Relaxed structures: Immm Rb2PtS2(001) on I-42d CuAlS2(110)

3 cells of Rb2PtS2(001) on 2 of CuAlS2(110), with [010] along [1-10]; the film is strained by +2.8% and −4.4% in the plane and +0.3% along its normal. The learned potential PET-MAD placed the film on the substrate, for up to three pairs of terminations. DFT then relaxed up to 6 Å on each side of the interface, with the rest of the substrate held and the rest of the film rigid, and the same atoms of each slab alone.

The interface (20 Al, 20 Cu, 15 Pt, 30 Rb and 70 S atoms), relaxed in r2SCAN+rVV10:
155
Lattice="4.3384 6.0726 0 -8.5 6.0726 0 0 0 56" pbc="T T F"
S -7.418 5.329 6.522
S -0.998 5.329 6.522
S -3.199 2.352 6.894
S -5.279 8.424 6.894
Al -1.331 3.421 7.443
Cu -5.635 6.247 7.432
Cu 0.784 6.247 7.432
Al -3.411 9.493 7.443
Cu -1.886 5.835 8.542
Cu -3.966 11.908 8.542
S 0.036 2.184 8.703
Al 2.129 3.019 8.724
S -2.045 8.257 8.703
Al 0.048 9.092 8.724
S -4.165 5.283 8.794
S 2.254 5.283 8.794
Cu -1.04 3.022 10.549
Cu -3.121 9.095 10.549
S -7.402 5.323 10.619
S -0.983 5.323 10.619
Al -5.267 6.083 10.59
Al 1.153 6.083 10.59
S -5.289 8.342 10.589
S 1.13 8.342 10.589
S -4.214 5.333 12.437
S 2.205 5.333 12.437
Al 0 0 12.462
S 0.008 2.257 12.486
Cu -4.25 3.036 12.462
Cu 2.169 3.036 12.462
Al -2.081 6.073 12.462
S -2.073 8.33 12.486
Al -1.04 3.036 14.328
S -1.033 5.293 14.303
Cu -5.29 6.073 14.328
Cu 1.129 6.073 14.328
Al -3.121 9.109 14.328
S -3.114 11.366 14.303
S -3.173 2.297 14.352
S -5.254 8.37 14.352
Cu 0 0 16.194
S 0.036 2.297 16.169
Al -4.25 3.036 16.194
Al 2.169 3.036 16.194
S -4.242 5.293 16.218
S 2.177 5.293 16.218
Cu -2.081 6.073 16.194
S -2.045 8.37 16.169
S -5.283 8.33 18.035
S 1.136 8.33 18.035
Cu -1.04 3.036 18.059
S -7.423 5.333 18.084
S -1.004 5.333 18.084
Al -5.29 6.073 18.059
Al 1.129 6.073 18.059
Cu -3.121 9.109 18.059
Al 0.008 0.012 19.918
S 0.013 2.267 19.93
S -4.179 5.33 19.889
S 2.224 5.311 19.895
Al -2.044 6.075 19.936
S -2.085 8.33 19.939
Cu -6.321 9.085 19.993
Cu 0.076 9.101 20.052
S -3.066 11.336 21.721
Al -1.057 3 21.797
S -0.973 5.271 21.763
S -5.235 8.223 21.831
S 1.222 8.176 21.83
Al -3.138 9.061 21.825
Cu -5.128 5.841 21.958
Cu 1.335 5.784 21.994
Al -4.615 3.494 22.767
Al 1.876 3.387 23.064
Cu 3.938 6.217 23.059
Cu -2.39 6.27 23.195
S 0.016 2.305 23.646
S -2.028 8.443 23.671
S -4.196 5.283 23.976
S 2.205 5.286 24.039
Rb -6.913 5.024 26.114
Rb -4.026 3.003 26.408
Rb -1.188 1.088 26.517
Pt 0.98 4.058 28.123
S -4.179 5.834 28.078
Pt -1.852 6.098 28.123
S -6.997 7.841 28.075
Pt -4.678 8.117 28.077
S -2.354 8.392 28.108
S -5.19 10.398 28.101
S -1.352 3.815 28.195
S 0.476 6.345 28.209
Rb -6.844 5.084 30.008
Rb -1.17 1.028 30.085
Rb -4.026 3.066 30.069
Rb -3.257 7.104 31.11
Rb -6.091 9.123 31.109
Rb -0.425 5.077 31.156
Pt -2.592 2.043 33.049
S -0.259 2.315 33.049
Pt -5.426 4.067 33.049
S -3.092 4.339 33.049
S 2.244 5.817 33.048
Pt -8.259 6.091 33.049
S -5.925 6.364 33.049
S -0.589 7.841 33.048
S -3.422 9.866 33.048
Rb -0.424 5.08 34.938
Rb -3.258 7.104 34.938
Rb -6.091 9.129 34.938
Rb -1.177 1.032 36.07
Rb -4.011 3.056 36.07
Rb -6.844 5.081 36.07
S -1.342 3.793 37.958
Pt 0.993 4.067 37.958
S -4.175 5.817 37.958
Pt -1.84 6.091 37.958
S 0.494 6.364 37.959
S -7.008 7.841 37.958
Pt -4.673 8.115 37.958
S -2.339 8.388 37.959
S -5.173 10.412 37.959
Rb -1.177 1.032 39.847
Rb -4.01 3.056 39.847
Rb -6.843 5.08 39.847
Rb -0.425 5.081 40.979
Rb -3.258 7.105 40.979
Rb -6.092 9.129 40.979
Pt -2.592 2.043 42.868
S -0.259 2.315 42.868
Pt -5.426 4.067 42.868
S -3.092 4.339 42.868
S 2.244 5.817 42.867
Pt -8.259 6.091 42.868
S -5.925 6.364 42.868
S -0.589 7.841 42.867
S -3.422 9.866 42.867
Rb -0.424 5.079 44.784
Rb -3.258 7.103 44.784
Rb -6.091 9.127 44.784
Rb -1.188 1.033 45.839
Rb -4.021 3.058 45.839
Rb -6.855 5.082 45.839
S -1.351 3.8 47.804
Pt 0.982 4.07 47.815
S -4.185 5.824 47.804
Pt -1.851 6.094 47.815
S 0.482 6.363 47.815
S -7.018 7.848 47.804
Pt -4.685 8.118 47.815
S -2.351 8.387 47.815
S -5.185 10.412 47.815
Rb -1.179 1.039 49.487
Rb -4.012 3.063 49.487
Rb -6.846 5.087 49.487

The strained slab of Immm Rb2PtS2(001) alone (15 Pt, 30 Rb and 30 S atoms), relaxed in r2SCAN+rVV10:
75
Lattice="4.3384 6.0726 0 -8.5 6.0726 0 0 0 38.4" pbc="T T F"
Rb -1.156 1.032 7.695
Rb -3.988 3.059 7.696
Rb -6.819 5.084 7.696
S -1.32 3.797 9.341
Pt 1.013 4.069 9.314
S -4.154 5.821 9.345
Pt -1.821 6.093 9.315
S 0.513 6.364 9.337
S -6.988 7.846 9.342
Pt -4.654 8.116 9.315
S -2.321 8.388 9.339
S -5.153 10.412 9.337
Rb -1.155 1.033 11.32
Rb -3.989 3.057 11.32
Rb -6.825 5.08 11.32
Rb -0.401 5.082 12.343
Rb -3.235 7.106 12.345
Rb -6.067 9.13 12.344
Pt -2.569 2.045 14.287
S -0.236 2.318 14.287
Pt -5.403 4.07 14.287
S -3.069 4.342 14.287
S 2.267 5.82 14.286
Pt -8.236 6.094 14.287
S -5.902 6.366 14.287
S -0.566 7.844 14.286
S -3.4 9.868 14.286
Rb -0.401 5.083 16.175
Rb -3.235 7.107 16.175
Rb -6.068 9.131 16.175
Rb -1.154 1.035 17.308
Rb -3.988 3.059 17.308
Rb -6.821 5.083 17.308
S -1.319 3.796 19.195
Pt 1.016 4.07 19.196
S -4.152 5.82 19.195
Pt -1.817 6.094 19.196
S 0.517 6.366 19.196
S -6.985 7.844 19.195
Pt -4.65 8.118 19.196
S -2.316 8.39 19.196
S -5.15 10.415 19.196
Rb -1.154 1.034 21.085
Rb -3.987 3.058 21.085
Rb -6.821 5.083 21.085
Rb -0.402 5.083 22.217
Rb -3.235 7.107 22.217
Rb -6.069 9.132 22.217
Pt -2.569 2.045 24.105
S -0.236 2.318 24.106
Pt -5.403 4.07 24.105
S -3.069 4.342 24.106
S 2.267 5.82 24.105
Pt -8.236 6.094 24.105
S -5.902 6.366 24.106
S -0.566 7.844 24.105
S -3.4 9.868 24.105
Rb -0.401 5.082 26.022
Rb -3.235 7.106 26.022
Rb -6.068 9.13 26.022
Rb -1.165 1.036 27.077
Rb -3.998 3.06 27.077
Rb -6.832 5.084 27.077
S -1.328 3.802 29.041
S -4.162 5.827 29.041
S -6.995 7.851 29.041
Pt 1.005 4.072 29.053
Pt -1.828 6.097 29.053
S 0.505 6.366 29.052
Pt -4.662 8.121 29.053
S -2.328 8.39 29.052
S -5.162 10.414 29.052
Rb -1.156 1.041 30.725
Rb -3.989 3.066 30.725
Rb -6.823 5.09 30.725
